Relaxed point defects in AlTlBeO4 (Pnma)

Each is one defect in a periodic cell, named by the atoms that it adds and removes. Nearby atoms may have rearranged, and its site needn't be the most stable one. Unless it was free, the lattice is the bulk crystal's, which may come from another functional.

One O vacancy (Al16Be16O63Tl16, charge +2), loosely relaxed in r2SCAN:
111
Lattice="0 -5.8751 -9.2325 0 5.8751 -9.2325 10.6978 -5.8751 0" pbc="T T T"
O 6.873 -3.124 -17.305
Tl 2.45 -1.582 -16.152
Al 5.37 -2.959 -16.146
Tl 8.248 -4.421 -16.03
O 6.104 -4.416 -15.057
O 5.961 -1.465 -15.138
O 9.203 -6.054 -14.989
O 3.886 -2.798 -14.97
O 3.783 -0.21 -15.046
O 0.649 -1.443 -14.903
O 0.753 1.46 -14.929
Be 4.561 -1.486 -14.208
Tl 2.958 -4.443 -13.882
Al 10.696 -5.87 -13.83
Al 10.681 -2.919 -13.804
Tl 7.745 -1.464 -13.784
Be 6.167 -4.414 -13.479
O 9.982 -7.352 -12.764
O 10.075 -4.405 -12.804
O 6.868 -5.697 -12.681
O 1.513 -3.14 -12.687
O 6.874 -3.123 -12.693
O 1.512 0.201 -12.707
O 1.495 2.756 -12.692
O 4.742 -4.407 -12.561
O 4.611 -1.459 -12.645
Be 0.815 -4.432 -11.906
Be 0.808 1.473 -11.891
Tl 2.42 -1.452 -11.66
Al 5.364 -2.929 -11.554
Al 5.351 0.012 -11.551
Al 5.358 -5.874 -11.537
Tl 8.297 -4.424 -11.449
Be 9.921 -7.359 -11.184
Be 9.843 -1.487 -11.206
O 5.949 -7.338 -10.493
O 5.964 -1.461 -10.524
O 6.092 1.483 -10.458
O 9.23 -8.665 -10.38
O 3.809 -6.052 -10.366
O 9.212 -6.085 -10.37
O 6.092 -4.404 -10.444
O 9.188 -2.751 -10.361
O 3.846 -2.728 -10.42
O 3.842 -0.178 -10.409
O 9.083 -0.198 -10.449
O 0.772 -4.484 -10.285
O 0.66 -1.487 -10.262
O 0.755 1.483 -10.316
O 0.604 4.46 -10.25
Be 4.525 -7.351 -9.589
Be 4.54 -1.452 -9.608
Tl 2.991 -4.36 -9.358
Al 10.486 0.005 -9.357
Al 0.033 -2.939 -9.263
Tl 2.962 1.464 -9.327
Tl 7.762 -7.351 -9.167
Tl 7.697 -1.5 -9.166
Al 0.022 -0.002 -9.234
Al 0.005 2.952 -9.237
Be 6.158 -4.42 -8.876
Be 6.162 1.471 -8.884
O 10.176 -10.364 -8.172
O 10.093 -4.396 -8.199
O 10.011 -7.394 -8.139
O 6.847 -5.702 -8.075
O 1.554 -3.222 -8.069
O 6.845 -3.141 -8.064
O 10.012 -1.391 -8.148
O 1.524 0.198 -8.081
O 6.872 0.184 -8.077
O 1.518 2.791 -8.083
O 4.556 -7.355 -8.01
O 4.703 -4.415 -7.967
O 4.595 -1.471 -8.03
O 4.741 1.468 -7.958
Be 0.803 1.471 -7.277
Be 0.612 -4.107 -7.154
Tl 2.422 -1.437 -6.992
Al 5.342 -5.88 -6.933
Al 5.336 -2.939 -6.923
Al 5.352 -0.006 -6.929
Tl 8.296 -4.409 -6.847
Be 9.903 -7.35 -6.568
Be 9.905 -1.442 -6.573
O 5.967 -1.475 -5.901
O 9.217 -8.649 -5.784
O 9.195 -6.072 -5.778
O 6.055 -4.419 -5.845
O 3.825 -2.744 -5.781
O 9.213 -2.739 -5.786
O 3.857 -0.178 -5.772
O 0.632 -1.483 -5.653
O 0.754 1.477 -5.707
Be 4.548 -1.462 -4.971
Tl 2.95 -4.388 -4.68
Tl 7.755 -1.466 -4.559
Al 0.001 0 -4.626
Al 0.005 2.928 -4.615
Be 6.13 -4.401 -4.273
O 10.083 -4.415 -3.577
O 9.944 -7.351 -3.533
O 6.844 -5.676 -3.482
O 6.829 -3.105 -3.482
O 1.5 0.17 -3.469
O 4.592 -1.453 -3.393
O 4.716 -4.398 -3.345
Tl 2.395 -1.475 -2.392
Tl 8.258 -4.363 -2.293
Al 5.336 -2.927 -2.31
O 3.823 -2.741 -1.165

One O vacancy (Al16Be16O63Tl16, charge +1, atomic moments summing to 0.7 μB), loosely relaxed in r2SCAN:
111
Lattice="0 -5.8751 -9.2325 0 5.8751 -9.2325 10.6978 -5.8751 0" pbc="T T T"
O 6.88 -3.136 -17.299
Tl 2.372 -1.308 -16.368
Al 5.33 -2.93 -16.166
Tl 8.24 -4.421 -16.023
O 6.077 -4.403 -15.059
O 3.808 -2.724 -15.056
O 5.966 -1.476 -15.125
O 9.193 -6.053 -14.988
O 3.862 -0.152 -15.014
O 0.629 -1.452 -14.88
O 0.746 1.462 -14.92
Be 4.517 -1.474 -14.231
Tl 2.954 -4.367 -13.95
Al 0.012 -2.941 -13.852
Al 10.686 -2.926 -13.802
Tl 7.74 -1.475 -13.785
Al -0.001 -0.011 -13.828
Be 6.151 -4.404 -13.484
O 10.075 -4.411 -12.802
O 9.96 -7.355 -12.748
O 6.862 -5.69 -12.695
O 1.504 -3.138 -12.682
O 6.866 -3.126 -12.685
O 1.509 0.191 -12.7
O 1.505 2.749 -12.688
O 4.729 -4.406 -12.571
O 4.587 -1.477 -12.647
Be 0.824 -4.435 -11.907
Be 0.81 1.461 -11.892
Al 5.356 -5.875 -11.551
Tl 2.417 -1.466 -11.644
Tl 8.296 -4.427 -11.451
Al 5.341 -2.942 -11.546
Al 5.34 0.002 -11.546
Be 9.908 -7.364 -11.173
Be 9.853 -1.496 -11.2
O 5.979 -7.342 -10.52
O 5.948 -1.473 -10.523
O 6.098 1.472 -10.453
O 9.222 -8.671 -10.368
O 3.839 -6.061 -10.386
O 9.202 -6.089 -10.365
O 6.098 -4.41 -10.446
O 3.828 -2.761 -10.389
O 9.192 -2.759 -10.362
O 3.831 -0.181 -10.399
O 9.096 -0.207 -10.436
O 0.758 -4.486 -10.288
O 0.647 -1.495 -10.257
O 0.745 1.463 -10.322
O 0.608 4.443 -10.255
Be 4.563 -7.347 -9.599
Be 4.525 -1.468 -9.6
Tl 2.974 -4.422 -9.291
Al 0.029 -2.951 -9.256
Al 10.512 -0.009 -9.342
Tl 2.95 1.478 -9.312
Tl 7.758 -7.357 -9.152
Tl 7.702 -1.496 -9.169
Al 0.016 -0.011 -9.229
Al 0.015 2.934 -9.234
Be 6.17 -4.414 -8.874
Be 6.162 1.466 -8.88
O 10.172 -10.376 -8.165
O 10.086 -4.409 -8.2
O 9.994 -7.396 -8.133
O 6.883 -5.685 -8.068
O 1.528 -3.201 -8.056
O 6.854 -3.128 -8.067
O 10.005 -1.409 -8.144
O 1.514 0.178 -8.077
O 6.865 0.179 -8.073
O 1.515 2.755 -8.097
O 4.666 -7.335 -8.036
O 4.738 -4.408 -7.957
O 4.596 -1.468 -8.023
O 4.739 1.469 -7.967
Be 0.81 1.474 -7.279
Be 0.618 -4.126 -7.152
Tl 2.421 -1.444 -6.987
Al 5.373 -5.877 -6.923
Al 5.347 -2.934 -6.92
Al 5.343 0.002 -6.927
Tl 8.311 -4.407 -6.839
Be 9.9 -7.355 -6.56
Be 9.913 -1.448 -6.562
O 5.968 -1.465 -5.899
O 9.215 -8.654 -5.774
O 9.194 -6.081 -5.765
O 6.098 -4.402 -5.837
O 3.833 -2.743 -5.78
O 9.204 -2.742 -5.777
O 3.848 -0.172 -5.771
O 0.738 1.466 -5.708
O 0.631 -1.488 -5.647
Be 4.545 -1.458 -4.975
Tl 2.954 -4.4 -4.679
Tl 7.754 -1.468 -4.553
Al 0.009 -0.004 -4.623
Be 6.14 -4.408 -4.266
O 10.086 -4.42 -3.576
O 9.952 -7.358 -3.526
O 6.841 -5.689 -3.469
O 6.841 -3.116 -3.475
O 1.52 0.178 -3.482
O 4.603 -1.463 -3.402
O 4.725 -4.401 -3.338
Tl 2.407 -1.466 -2.397
Tl 8.27 -4.375 -2.283
Al 5.344 -2.934 -2.311
O 3.841 -2.741 -1.165

One Be vacancy (Al16Be15O64Tl16, charge -2), loosely relaxed in r2SCAN:
111
Lattice="0 -5.8751 -9.2325 0 5.8751 -9.2325 10.6978 -5.8751 0" pbc="T T T"
O 6.856 -3.127 -17.299
Al 5.36 -2.94 -16.155
Tl 2.394 -1.422 -16.249
Tl 8.412 -4.407 -16.143
O 6.088 -4.408 -15.063
O 5.984 -1.475 -15.119
O 9.196 -6.054 -14.973
O 3.832 -2.74 -15.027
O 3.872 -0.18 -15.009
O 0.628 -1.463 -14.865
O 0.779 1.468 -14.758
Be 4.542 -1.462 -14.214
Tl 2.943 -4.407 -13.954
Al 0.003 -2.929 -13.849
Tl 7.761 -1.473 -13.755
Al 0.027 0.029 -13.829
Al 0.028 2.906 -13.83
Be 6.153 -4.407 -13.496
O 9.942 -7.337 -12.756
O 6.845 -5.689 -12.689
O 10.057 -4.407 -12.743
O 1.51 -3.124 -12.716
O 6.845 -3.125 -12.689
O 4.722 -4.406 -12.581
O 4.604 -1.471 -12.64
O 1.51 0.162 -12.615
O 1.51 2.773 -12.615
Be 0.803 -4.407 -11.921
Be 0.807 1.467 -11.861
Tl 2.389 -1.496 -11.555
Al 5.339 -5.876 -11.545
Al 5.34 -2.937 -11.545
Al 5.336 0.002 -11.548
Tl 8.276 -4.407 -11.45
Be 9.875 -7.319 -11.183
Be 9.875 -1.495 -11.183
O 5.978 -7.345 -10.522
O 5.978 -1.468 -10.522
O 9.161 -8.584 -10.427
O 3.86 -6.049 -10.398
O 9.166 -6.047 -10.357
O 0.721 -4.406 -10.374
O 6.098 -4.407 -10.446
O 3.861 -2.765 -10.397
O 9.166 -2.767 -10.357
O 3.854 -0.186 -10.374
O 9.161 -0.23 -10.427
O 6.087 1.468 -10.442
O 0.572 -1.438 -10.289
O 0.734 1.468 -10.291
O 0.572 4.375 -10.289
Be 4.559 -7.333 -9.594
Be 4.559 -1.48 -9.594
Tl 2.934 1.468 -9.296
Al 10.686 -5.882 -9.217
Al 0.009 -5.843 -9.224
Tl 2.911 -4.406 -9.236
Al 0.01 -2.97 -9.224
Al 10.687 -2.932 -9.217
Tl 7.753 -7.363 -9.148
Tl 7.754 -1.452 -9.148
Be 6.161 -4.407 -8.868
Be 6.157 1.468 -8.863
O 9.888 -10.282 -8.436
O 1.611 -5.873 -8.335
O 1.61 -2.941 -8.334
O 10.063 -4.407 -8.186
O 9.943 -7.348 -8.124
O 6.875 -5.69 -8.07
O 6.874 -3.125 -8.07
O 9.944 -1.465 -8.124
O 1.496 0.191 -8.076
O 6.856 0.188 -8.067
O 1.496 2.746 -8.076
O 4.647 -7.338 -8.023
O 4.647 -1.475 -8.022
O 4.727 1.468 -7.952
O 4.757 -4.407 -7.945
Be 0.803 1.468 -7.288
Tl 2.393 -1.517 -7.016
Al 5.366 -5.879 -6.924
Al 5.366 -2.936 -6.924
Al 5.361 0 -6.923
Tl 8.301 -4.407 -6.831
Be 9.908 -7.37 -6.549
Be 9.908 -1.444 -6.549
O 5.984 -1.465 -5.887
O 9.196 -6.07 -5.76
O 6.124 -4.408 -5.825
O 3.873 -2.76 -5.776
O 9.196 -2.744 -5.76
O 3.833 -0.2 -5.795
O 9.196 -8.635 -5.741
O 0.74 1.468 -5.715
O 0.628 -1.476 -5.632
Be 4.542 -1.477 -4.982
Tl 2.86 -4.408 -4.753
Al 0.003 -0.01 -4.616
Tl 7.761 -1.465 -4.523
Be 6.146 -4.407 -4.249
O 10.069 -4.407 -3.604
O 9.943 -7.353 -3.524
O 6.852 -5.688 -3.453
O 6.852 -3.125 -3.453
O 1.51 0.184 -3.484
O 4.709 -4.406 -3.351
O 4.604 -1.467 -3.407
Al 5.336 -2.939 -2.316
Tl 2.389 -1.444 -2.323
Tl 8.304 -4.407 -2.197
O 3.854 -2.753 -1.141

One Be vacancy (Al16Be15O64Tl16, charge -1, atomic moments summing to 0.9 μB), loosely relaxed in r2SCAN:
111
Lattice="0 -5.8751 -9.2325 0 5.8751 -9.2325 10.6978 -5.8751 0" pbc="T T T"
O 6.847 -3.126 -17.296
Al 5.352 -2.939 -16.157
Tl 2.392 -1.432 -16.25
Tl 8.366 -4.407 -16.141
O 6.086 -4.408 -15.066
O 5.971 -1.474 -15.12
O 9.206 -6.05 -14.982
O 3.825 -2.737 -15.025
O 3.861 -0.177 -15.002
O 0.62 -1.471 -14.866
O 0.793 1.469 -14.779
Be 4.537 -1.465 -14.209
Tl 2.945 -4.407 -13.941
Al 10.677 -5.914 -13.806
Tl 7.746 -1.47 -13.772
Be 6.156 -4.407 -13.499
O 9.942 -7.342 -12.754
O 10.065 -4.407 -12.794
O 6.853 -5.69 -12.691
O 1.508 -3.122 -12.716
O 6.853 -3.124 -12.691
O 1.51 0.179 -12.695
O 1.508 2.757 -12.695
O 4.73 -4.407 -12.581
O 4.604 -1.466 -12.636
Be 0.803 -4.407 -11.912
Be 0.805 1.468 -11.898
Tl 2.393 -1.497 -11.566
Al 5.34 -5.873 -11.541
Al 5.341 -2.941 -11.541
Al 5.357 -0.007 -11.531
Tl 8.277 -4.407 -11.446
Be 9.874 -7.33 -11.182
Be 9.874 -1.484 -11.182
O 5.976 -7.34 -10.512
O 5.976 -1.475 -10.511
O 9.169 -8.586 -10.41
O 3.859 -6.041 -10.393
O 9.177 -6.047 -10.372
O 0.724 -4.406 -10.36
O 6.101 -4.408 -10.447
O 3.86 -2.773 -10.393
O 9.177 -2.767 -10.372
O 3.847 -0.19 -10.385
O 9.17 -0.227 -10.41
O 6.092 1.468 -10.436
O 0.585 -1.443 -10.296
O 0.743 1.468 -10.331
O 0.585 4.379 -10.296
Be 4.551 -7.327 -9.59
Be 4.552 -1.487 -9.589
Tl 2.936 1.468 -9.306
Al 10.695 -5.878 -9.232
Al 0.009 -5.843 -9.209
Tl 2.911 -4.406 -9.223
Al 0.009 -2.97 -9.209
Al 10.696 -2.935 -9.232
Tl 7.758 -7.358 -9.145
Tl 7.759 -1.457 -9.144
Be 6.16 -4.408 -8.869
Be 6.151 1.468 -8.861
O 9.904 -10.281 -8.397
O 1.59 -5.85 -8.28
O 1.589 -2.964 -8.278
O 10.068 -4.407 -8.205
O 9.945 -7.338 -8.134
O 6.871 -5.691 -8.068
O 6.871 -3.124 -8.068
O 9.946 -1.475 -8.134
O 1.496 0.193 -8.085
O 6.847 0.187 -8.064
O 1.496 2.743 -8.085
O 4.632 -7.339 -8.018
O 4.633 -1.475 -8.018
O 4.72 1.468 -7.951
O 4.756 -4.407 -7.942
Be 0.802 1.468 -7.295
Tl 2.392 -1.507 -7.017
Al 5.361 -5.877 -6.924
Al 5.36 -2.938 -6.924
Al 5.352 -0.001 -6.924
Tl 8.306 -4.407 -6.843
Be 9.904 -7.361 -6.561
Be 9.904 -1.452 -6.561
O 5.972 -1.467 -5.887
O 9.185 -6.072 -5.761
O 6.118 -4.408 -5.815
O 3.862 -2.762 -5.77
O 9.186 -2.742 -5.762
O 3.826 -0.203 -5.792
O 9.206 -8.639 -5.75
O 0.735 1.468 -5.72
O 0.619 -1.467 -5.633
Be 4.537 -1.475 -4.977
Tl 2.979 -4.407 -4.676
Al 10.676 -8.774 -4.574
Al 10.696 -5.87 -4.623
Al -0.001 2.932 -4.623
Tl 7.747 -1.47 -4.54
Be 6.18 -4.407 -4.241
O 10.071 -4.407 -3.601
O 9.941 -7.347 -3.521
O 1.508 0.183 -3.484
O 6.868 -5.69 -3.439
O 6.867 -3.125 -3.44
O 4.603 -1.472 -3.403
O 4.743 -4.407 -3.328
Al 5.357 -2.932 -2.299
Tl 2.392 -1.442 -2.334
Tl 8.316 -4.407 -2.19
O 3.847 -2.749 -1.153

One Al vacancy (Al15Be16O64Tl16, charge -3), loosely relaxed in r2SCAN:
111
Lattice="0 -5.8751 -9.2325 0 5.8751 -9.2325 10.6978 -5.8751 0" pbc="T T T"
O 6.836 -3.122 -17.322
Tl 2.378 -1.462 -16.253
Tl 8.359 -4.407 -16.156
Al 5.357 -2.927 -16.168
O 6.09 -4.402 -15.063
O 5.99 -1.473 -15.131
O 9.149 -6.085 -14.984
O 3.842 -2.735 -15.039
O 3.891 -0.18 -14.981
O 0.571 -1.482 -14.894
O 0.704 1.467 -14.931
Be 4.56 -1.466 -14.212
Tl 2.964 -4.406 -13.969
Al 10.682 -5.882 -13.861
Tl 7.777 -1.45 -13.736
Be 6.154 -4.396 -13.492
O 10.076 -4.416 -12.815
O 1.563 -3.079 -12.83
O 9.963 -7.335 -12.736
O 6.849 -5.683 -12.687
O 6.843 -3.121 -12.693
O 1.508 0.15 -12.717
O 1.533 2.723 -12.733
O 4.727 -4.407 -12.578
O 4.598 -1.487 -12.638
Be 0.872 -4.347 -11.929
Be 0.816 1.448 -11.912
Tl 2.379 -1.516 -11.574
Al 5.341 -5.88 -11.542
Tl 8.288 -4.395 -11.461
Al 5.346 -2.935 -11.531
Al 5.344 -0.014 -11.542
Be 9.889 -7.329 -11.167
Be 9.933 -1.445 -11.15
O 8.965 -0.301 -10.58
O 5.992 -7.349 -10.521
O 6.086 -4.415 -10.452
O 5.97 -1.473 -10.506
O 9.185 -8.605 -10.391
O 3.867 -6.076 -10.403
O 9.168 -6.055 -10.385
O 0.94 -4.066 -10.446
O 3.854 -2.766 -10.382
O 9.187 -2.805 -10.399
O 3.835 -0.201 -10.394
O 6.06 1.459 -10.442
O 0.603 -1.417 -10.259
O 0.771 1.409 -10.339
O 0.619 4.239 -10.338
Be 4.564 -7.341 -9.599
Be 4.564 -1.484 -9.595
Tl 2.856 -4.448 -9.343
Al 0.029 -2.979 -9.262
Tl 2.928 1.466 -9.338
Al 10.67 -2.899 -9.208
Al 0.001 -0.002 -9.234
Tl 7.772 -7.344 -9.131
Tl 7.845 -1.429 -9.128
Be 6.136 -4.394 -8.875
Be 6.136 1.463 -8.871
O 10.098 -4.461 -8.21
O 10.08 -10.118 -8.132
O 9.928 -7.287 -8.13
O 6.865 -5.677 -8.075
O 1.512 -3.074 -8.068
O 6.846 -3.112 -8.088
O 1.532 0.176 -8.084
O 6.833 0.197 -8.067
O 1.515 2.727 -8.079
O 4.64 -7.336 -8.028
O 4.73 -4.405 -7.963
O 9.761 -1.811 -8.024
O 4.613 -1.463 -8.018
O 1.737 -5.575 -7.889
O 4.707 1.471 -7.948
Be 0.769 -4.429 -7.32
Be 0.811 1.45 -7.302
Tl 2.412 -1.483 -7.009
Al 5.356 -5.864 -6.927
Tl 8.321 -4.363 -6.895
Al 5.353 -2.943 -6.939
Al 5.359 0.002 -6.927
Be 9.884 -7.326 -6.557
Be 9.828 -1.531 -6.54
O 5.973 -1.471 -5.892
O 9.191 -6.028 -5.753
O 6.101 -4.39 -5.832
O 3.857 -2.757 -5.777
O 3.85 -0.195 -5.783
O 9.167 -8.6 -5.736
O 0.624 -1.462 -5.654
O 0.737 1.457 -5.733
O 9.137 -2.799 -5.639
Be 4.546 -1.482 -4.978
Tl 2.922 -4.428 -4.734
Al 0.001 -2.939 -4.618
Al 0.018 0.004 -4.609
Al 0.001 2.936 -4.618
Tl 7.735 -1.472 -4.5
Be 6.14 -4.412 -4.258
O 10.129 -4.395 -3.576
O 9.996 -7.345 -3.539
O 6.808 -5.698 -3.489
O 1.551 0.207 -3.486
O 6.858 -3.144 -3.43
O 4.61 -1.476 -3.407
O 4.71 -4.405 -3.338
Al 5.343 -2.951 -2.302
Tl 2.342 -1.472 -2.314
Tl 8.321 -4.418 -2.216
O 3.864 -2.756 -1.147

One Al vacancy (Al15Be16O64Tl16, charge -2, atomic moments summing to 0.9 μB), loosely relaxed in r2SCAN:
111
Lattice="0 -5.8751 -9.2325 0 5.8751 -9.2325 10.6978 -5.8751 0" pbc="T T T"
O 6.848 -3.125 -17.315
Tl 2.385 -1.464 -16.252
Al 5.353 -2.928 -16.169
Tl 8.323 -4.41 -16.117
O 6.09 -4.404 -15.063
O 5.985 -1.473 -15.132
O 9.161 -6.08 -14.996
O 3.841 -2.738 -15.037
O 3.88 -0.184 -14.989
O 0.58 -1.482 -14.896
O 0.719 1.468 -14.934
Be 4.556 -1.467 -14.212
Tl 2.963 -4.404 -13.963
Al 10.689 -5.881 -13.861
Tl 7.766 -1.453 -13.746
Be 6.152 -4.399 -13.491
O 10.077 -4.414 -12.821
O 1.556 -3.086 -12.812
O 9.963 -7.333 -12.743
O 6.851 -5.686 -12.69
O 6.847 -3.122 -12.695
O 1.511 0.163 -12.714
O 1.524 2.735 -12.715
O 4.727 -4.406 -12.577
O 4.602 -1.483 -12.638
Be 0.859 -4.353 -11.925
Be 0.809 1.452 -11.907
Tl 2.392 -1.502 -11.588
Al 5.344 -5.877 -11.541
Tl 8.286 -4.401 -11.467
Al 5.349 -2.935 -11.532
Al 5.348 -0.011 -11.539
Be 9.891 -7.327 -11.174
Be 9.905 -1.444 -11.156
O 5.986 -7.349 -10.519
O 6.089 -4.415 -10.452
O 5.971 -1.473 -10.505
O 8.988 -0.285 -10.541
O 9.191 -8.607 -10.39
O 3.857 -6.074 -10.405
O 9.174 -6.055 -10.385
O 0.925 -4.081 -10.431
O 3.852 -2.763 -10.384
O 9.191 -2.798 -10.404
O 3.837 -0.196 -10.393
O 6.067 1.463 -10.441
O 0.611 -1.415 -10.267
O 0.76 1.432 -10.334
O 0.612 4.253 -10.341
Be 4.558 -7.342 -9.599
Be 4.56 -1.481 -9.594
Tl 2.876 -4.438 -9.34
Al 0.038 -2.955 -9.268
Tl 2.932 1.466 -9.331
Al 10.662 -2.923 -9.201
Al 0.001 -0.001 -9.235
Tl 7.767 -7.344 -9.138
Tl 7.824 -1.44 -9.129
Be 6.14 -4.397 -8.875
Be 6.142 1.464 -8.87
O 10.09 -4.463 -8.203
O 10.087 -10.13 -8.129
O 9.94 -7.31 -8.136
O 6.863 -5.682 -8.076
O 1.509 -3.08 -8.064
O 6.848 -3.115 -8.086
O 1.527 0.177 -8.085
O 6.843 0.196 -8.064
O 1.509 2.729 -8.08
O 4.633 -7.34 -8.029
O 4.729 -4.406 -7.964
O 9.775 -1.797 -8.038
O 4.611 -1.463 -8.017
O 4.714 1.471 -7.951
O 1.712 -5.593 -7.928
Be 0.796 -4.432 -7.313
Be 0.809 1.449 -7.296
Tl 2.414 -1.477 -7.003
Al 5.352 -5.867 -6.93
Tl 8.308 -4.376 -6.882
Al 5.351 -2.943 -6.937
Al 5.355 -0.001 -6.929
Be 9.891 -7.33 -6.563
Be 9.841 -1.525 -6.545
O 5.973 -1.472 -5.893
O 9.176 -8.613 -5.755
O 9.188 -6.042 -5.755
O 6.098 -4.395 -5.832
O 3.853 -2.756 -5.774
O 3.849 -0.192 -5.78
O 9.144 -2.792 -5.658
O 0.737 1.455 -5.726
O 0.622 -1.464 -5.649
Be 4.548 -1.479 -4.979
Tl 2.934 -4.425 -4.723
Al 0.001 -2.939 -4.619
Al 0.011 0.004 -4.609
Al 0.001 2.936 -4.619
Tl 7.737 -1.473 -4.506
Be 6.144 -4.411 -4.257
O 10.12 -4.396 -3.574
O 9.981 -7.346 -3.536
O 6.82 -5.694 -3.48
O 1.539 0.202 -3.474
O 6.859 -3.141 -3.433
O 4.61 -1.474 -3.407
O 4.715 -4.405 -3.337
Tl 2.377 -1.468 -2.352
Al 5.347 -2.95 -2.301
Tl 8.315 -4.415 -2.217
O 3.851 -2.753 -1.155

One Tl vacancy (Al16Be16O64Tl15, charge -3), loosely relaxed in r2SCAN:
111
Lattice="0 -5.8751 -9.2325 0 5.8751 -9.2325 10.6978 -5.8751 0" pbc="T T T"
O 6.891 -3.124 -17.281
Tl 2.428 -1.375 -16.152
Al 5.369 -2.929 -16.148
Tl 8.339 -4.405 -16.047
O 6.008 -1.474 -15.131
O 9.151 -6.1 -14.992
O 6.126 -4.406 -15.048
O 3.879 -2.784 -14.999
O 3.866 -0.219 -15.036
O 0.557 1.47 -14.994
O 0.595 -1.472 -14.878
Be 4.538 -1.429 -14.227
Tl 2.941 -4.406 -13.935
Al 0.032 0.046 -13.879
Al 0.031 2.894 -13.879
Al 10.692 -8.808 -13.841
Tl 7.756 -1.465 -13.754
Be 6.155 -4.405 -13.474
O 10.02 -4.405 -12.832
O 9.91 -7.389 -12.749
O 6.852 -5.683 -12.671
O 1.51 -3.119 -12.705
O 6.852 -3.127 -12.671
O 1.391 0.158 -12.672
O 1.391 2.782 -12.673
O 4.725 -4.405 -12.565
O 4.624 -1.479 -12.639
Be 0.817 -4.405 -11.914
Be 0.863 1.47 -11.929
Tl 2.421 -1.369 -11.709
Al 5.33 0.039 -11.564
Al 5.334 -5.882 -11.547
Tl 8.306 -4.405 -11.465
Al 5.334 -2.928 -11.547
Be 9.903 -7.34 -11.18
Be 9.903 -1.47 -11.18
O 5.97 -7.347 -10.524
O 5.969 -1.463 -10.524
O 9.182 -8.621 -10.378
O 3.815 -6.082 -10.415
O 9.199 -6.056 -10.368
O 6.076 -4.405 -10.439
O 9.199 -2.754 -10.367
O 3.815 -2.729 -10.414
O 3.858 -0.167 -10.38
O 9.181 -0.189 -10.378
O 6.156 1.469 -10.407
O 0.732 -4.405 -10.347
O 0.623 -1.473 -10.262
O 0.77 1.47 -10.309
O 0.622 4.412 -10.263
Be 4.54 -7.36 -9.606
Be 4.539 -1.45 -9.606
Tl 2.932 -4.406 -9.33
Tl 2.952 1.47 -9.27
Tl 7.742 -7.341 -9.156
Al -0.001 -2.934 -9.246
Tl 7.742 -1.471 -9.156
Al 0.032 -0.007 -9.224
Al 0.031 2.946 -9.224
Be 6.136 -4.405 -8.867
Be 6.195 1.469 -8.846
O 10.047 -10.28 -8.249
O 10.102 -4.406 -8.199
O 9.944 -7.34 -8.134
O 1.482 -5.682 -8.107
O 6.85 -5.685 -8.075
O 1.481 -3.129 -8.106
O 6.849 -3.127 -8.075
O 9.944 -1.471 -8.134
O 4.647 -7.368 -8.044
O 4.723 -4.405 -7.981
O 4.646 -1.442 -8.044
O 1.533 0.156 -8.046
O 6.892 0.188 -8.049
O 1.532 2.783 -8.045
O 4.765 1.469 -7.946
Be 0.788 -4.404 -7.277
Be 0.826 1.469 -7.275
Al 5.305 -5.87 -6.904
Al 5.306 -2.941 -6.903
Tl 2.428 -1.561 -6.92
Al 5.369 -0.007 -6.916
Tl 8.28 -4.405 -6.85
Be 9.885 -7.326 -6.557
Be 9.885 -1.484 -6.557
O 6.009 -1.463 -5.899
O 9.151 -8.585 -5.76
O 9.198 -6.035 -5.774
O 6.1 -4.406 -5.845
O 9.199 -2.775 -5.775
O 3.866 -2.716 -5.804
O 3.879 -0.152 -5.767
O 0.743 1.47 -5.705
O 0.595 -1.463 -5.646
Be 4.537 -1.507 -4.994
Al 10.692 -5.878 -4.609
Tl 7.756 -1.471 -4.522
Be 6.049 -4.406 -4.258
O 10.077 -4.406 -3.583
O 9.91 -7.297 -3.517
O 6.867 -5.693 -3.464
O 6.868 -3.117 -3.463
O 1.51 0.183 -3.472
O 4.624 -1.456 -3.407
O 4.767 -4.405 -3.298
Tl 2.422 -1.567 -2.476
Al 5.331 -2.974 -2.332
Tl 8.285 -4.405 -2.237
O 3.859 -2.769 -1.148
Al -0.001 -0.001 -0.013
